Relaxed crystal structures

K2LiScF6 (Fm-3m), relaxed in r2SCAN:
{"group": "Fm-3m", "cell": {"a": 8.114}, "sites": [["K", "8c", 0.25, 0.25, 0.25], ["Li", "4a", 0, 0, 0], ["Sc", "4b", 0.5, 0.5, 0.5], ["F", "24e", 0.2523, 0, 0]]}

K2LiLuF6 (Fm-3m), relaxed in r2SCAN:
{"group": "Fm-3m", "cell": {"a": 8.306}, "sites": [["K", "8c", 0.25, 0.25, 0.25], ["Li", "4a", 0, 0, 0], ["Lu", "4b", 0.5, 0.5, 0.5], ["F", "24e", 0.2453, 0, 0]]}

K2CaBeF6 (Fm-3m), relaxed in r2SCAN:
{"group": "Fm-3m", "cell": {"a": 8.005}, "sites": [["K", "8c", 0.25, 0.25, 0.25], ["Ca", "4a", 0, 0, 0], ["Be", "4b", 0.5, 0.5, 0.5], ["F", "24e", 0.2772, 0, 0]]}

K2NaGaF6 (Fm-3m), relaxed in r2SCAN:
{"group": "Fm-3m", "cell": {"a": 8.215}, "sites": [["K", "8c", 0.25, 0.25, 0.25], ["Na", "4a", 0, 0, 0], ["Ga", "4b", 0.5, 0.5, 0.5], ["F", "24e", 0.2696, 0, 0]]}
